Relaxed surfaces of ThIrOsPSi (P4/nmm)

Miller indices refer to the conventional cell with roughly a = 4.2 Å, c = 9.6 Å. A slab's termination, or an adsorbate's site, needn't be the most stable one. Unless it was free, the lattice is the bulk crystal's, which may come from another functional.

A (100) slab (4 Ir, 4 Os, 4 P, 4 Si and 4 Th atoms), relaxed in RPBE:
20
Lattice="4.2613 0 0 0 9.6644 0 0 0 22.0119" pbc="T T F"
P 3.196 4.825 7.63
Si 1.065 1.101 7.78
Os 1.065 3.646 7.767
Th 1.065 7.16 8.046
Ir 3.196 9.654 8.073
Th 3.196 2.526 9.808
P 1.065 4.739 9.864
Os 3.196 5.873 9.895
Ir 1.065 9.591 10.004
Si 3.196 8.315 10.06
Ir 3.196 0.073 12.007
Si 1.065 1.35 11.952
Os 1.065 3.792 12.117
P 3.196 4.926 12.148
Th 1.065 7.139 12.204
Ir 1.065 0.01 13.939
Th 3.196 2.505 13.966
Os 3.196 6.019 14.245
Si 3.196 8.563 14.232
P 1.065 4.839 14.382

A (100) slab with N added as an adsorbate (8 Ir, 1 N, 8 Os, 8 P, 8 Si and 8 Th atoms), relaxed in RPBE with the first 20 atoms held:
41
Lattice="8.5226 0 0 0 9.6644 0 0 0 22.0119" pbc="T T F"
P 3.196 4.825 6.38
P 7.457 4.825 6.38
Si 1.065 1.101 6.53
Si 5.327 1.101 6.53
Os 1.065 3.646 6.517
Os 5.327 3.646 6.517
Th 1.065 7.16 6.796
Th 5.327 7.16 6.796
Ir 3.196 9.654 6.823
Ir 7.457 9.654 6.823
Th 3.196 2.526 8.558
Th 7.457 2.526 8.558
P 1.065 4.739 8.614
P 5.327 4.739 8.614
Os 3.196 5.873 8.645
Os 7.457 5.873 8.645
Si 3.196 8.315 8.81
Si 7.457 8.315 8.81
Ir 1.065 9.591 8.754
Ir 5.327 9.591 8.754
Si 1.065 1.318 10.693
Ir 3.208 0.071 10.758
Ir 7.445 0.071 10.758
Si 5.327 1.335 10.757
Os 1.065 3.751 10.814
Os 5.327 3.774 10.852
P 3.189 4.942 10.926
P 7.465 4.942 10.926
Th 5.327 7.178 10.934
Th 1.065 7.142 10.959
Ir 1.065 0 12.685
Ir 5.327 9.553 12.696
Th 3.125 2.527 12.758
Th 7.528 2.527 12.758
Os 3.322 6.053 13.004
Os 7.331 6.053 13.004
Si 3.147 8.552 13.01
Si 7.506 8.552 13.01
N 1.065 3.679 13.056
P 5.327 4.676 13.229
P 1.065 5.368 13.499

A (100) slab with N added as an adsorbate (8 Ir, 1 N, 8 Os, 8 P, 8 Si and 8 Th atoms), relaxed in RPBE with the first 20 atoms held:
41
Lattice="8.5226 0 0 0 9.6644 0 0 0 22.0119" pbc="T T F"
P 3.196 4.825 6.38
P 7.457 4.825 6.38
Si 1.065 1.101 6.53
Si 5.327 1.101 6.53
Os 1.065 3.646 6.517
Os 5.327 3.646 6.517
Th 1.065 7.16 6.796
Th 5.327 7.16 6.796
Ir 3.196 9.654 6.823
Ir 7.457 9.654 6.823
Th 3.196 2.526 8.558
Th 7.457 2.526 8.558
P 1.065 4.739 8.614
P 5.327 4.739 8.614
Os 3.196 5.873 8.645
Os 7.457 5.873 8.645
Si 3.196 8.315 8.81
Si 7.457 8.315 8.81
Ir 1.065 9.591 8.754
Ir 5.327 9.591 8.754
Ir 7.455 0.18 10.718
Si 1.103 1.363 10.669
Si 5.306 1.389 10.7
P 7.524 4.656 10.657
Ir 3.194 0.08 10.757
Os 1.166 3.772 10.84
P 3.255 4.972 10.899
Os 5.349 3.802 10.981
Th 0.933 7.142 11.088
Th 5.406 7.189 11.083
N 7.501 7.244 12.505
Ir 1.105 0.09 12.704
Ir 5.269 0.081 12.695
Th 3.12 2.433 12.809
Th 7.587 2.37 12.815
Os 7.125 5.276 12.784
Os 2.954 6.049 12.979
Si 3.189 8.534 13.029
Si 7.445 8.895 13.108
P 1.03 4.623 13.298
P 4.942 4.792 13.254

A (100) slab with N added as an adsorbate (8 Ir, 1 N, 8 Os, 8 P, 8 Si and 8 Th atoms), relaxed in RPBE with the first 20 atoms held:
41
Lattice="8.5226 0 0 0 9.6644 0 0 0 22.0119" pbc="T T F"
P 3.196 4.825 6.38
P 7.457 4.825 6.38
Si 1.065 1.101 6.53
Si 5.327 1.101 6.53
Os 1.065 3.646 6.517
Os 5.327 3.646 6.517
Th 1.065 7.16 6.796
Th 5.327 7.16 6.796
Ir 3.196 9.654 6.823
Ir 7.457 9.654 6.823
Th 3.196 2.526 8.558
Th 7.457 2.526 8.558
P 1.065 4.739 8.614
P 5.327 4.739 8.614
Os 3.196 5.873 8.645
Os 7.457 5.873 8.645
Si 3.196 8.315 8.81
Si 7.457 8.315 8.81
Ir 1.065 9.591 8.754
Ir 5.327 9.591 8.754
Si 1.065 1.337 10.699
Ir 3.2 0.045 10.772
Ir 7.453 0.045 10.772
Si 5.327 1.305 10.848
Os 5.327 3.726 10.834
Os 1.065 3.815 10.881
P 3.225 4.859 10.893
P 7.428 4.859 10.893
Th 1.065 7.111 10.854
Th 5.327 7.089 10.893
Ir 5.327 9.355 12.647
Ir 1.065 0.031 12.746
Si 3.077 8.4 12.891
Si 7.576 8.4 12.891
Th 2.943 2.546 13.013
Th 7.71 2.546 13.013
P 1.065 5.101 13.048
Os 3.355 5.948 12.974
Os 7.298 5.948 12.974
P 5.326 4.556 13.251
N 1.065 1.787 13.909

A (100) slab (8 Ir, 8 Os, 8 P, 8 Si and 8 Th atoms), relaxed in RPBE with the first 20 atoms held:
40
Lattice="8.5226 0 0 0 9.6644 0 0 0 22.0119" pbc="T T F"
P 3.196 4.825 6.38
P 7.457 4.825 6.38
Si 1.065 1.101 6.53
Si 5.327 1.101 6.53
Os 1.065 3.646 6.517
Os 5.327 3.646 6.517
Th 1.065 7.16 6.796
Th 5.327 7.16 6.796
Ir 3.196 9.654 6.823
Ir 7.457 9.654 6.823
Th 3.196 2.526 8.558
Th 7.457 2.526 8.558
P 1.065 4.739 8.614
P 5.327 4.739 8.614
Os 3.196 5.873 8.645
Os 7.457 5.873 8.645
Si 3.196 8.315 8.81
Si 7.457 8.315 8.81
Ir 1.065 9.591 8.754
Ir 5.327 9.591 8.754
Si 5.327 1.327 10.73
Si 1.065 1.357 10.696
Ir 3.2 0.072 10.76
Ir 7.454 0.072 10.76
Os 5.327 3.761 10.837
Os 1.065 3.811 10.894
P 3.208 4.917 10.894
P 7.445 4.917 10.894
Th 5.327 7.13 10.941
Th 1.065 7.14 10.969
Ir 1.065 0.036 12.69
Th 3.195 2.499 12.726
Th 7.458 2.499 12.726
Ir 5.327 9.6 12.69
Os 3.31 6 12.981
Os 7.343 6 12.981
Si 3.157 8.542 12.989
Si 7.496 8.542 12.989
P 1.065 4.972 13.11
P 5.327 4.662 13.205

A (100) slab with O added as an adsorbate (8 Ir, 1 O, 8 Os, 8 P, 8 Si and 8 Th atoms), relaxed in RPBE with the first 20 atoms held:
41
Lattice="8.5226 0 0 0 9.6644 0 0 0 22.0119" pbc="T T F"
P 3.196 4.825 6.38
P 7.457 4.825 6.38
Si 1.065 1.101 6.53
Si 5.327 1.101 6.53
Os 1.065 3.646 6.517
Os 5.327 3.646 6.517
Th 1.065 7.16 6.796
Th 5.327 7.16 6.796
Ir 3.196 9.654 6.823
Ir 7.457 9.654 6.823
Th 3.196 2.526 8.558
Th 7.457 2.526 8.558
P 1.065 4.739 8.614
P 5.327 4.739 8.614
Os 3.196 5.873 8.645
Os 7.457 5.873 8.645
Si 3.196 8.315 8.81
Si 7.457 8.315 8.81
Ir 1.065 9.591 8.754
Ir 5.327 9.591 8.754
Si 5.326 1.284 10.723
Ir 3.17 0.062 10.777
Ir 7.483 0.062 10.777
Si 1.065 1.336 10.848
P 3.201 4.818 10.849
P 7.452 4.818 10.849
Th 1.065 7.161 10.832
Os 1.065 3.767 10.926
Os 5.327 3.753 10.867
Th 5.327 7.111 10.873
Ir 5.327 9.429 12.637
Ir 1.065 9.413 12.689
Os 2.841 5.815 12.888
Os 7.811 5.815 12.888
Si 3.226 8.315 12.921
Si 7.427 8.315 12.921
Th 3.456 2.438 13
Th 7.196 2.438 13
P 5.327 5.047 13.004
P 1.065 4.273 13.45
O 5.326 1.967 14.045
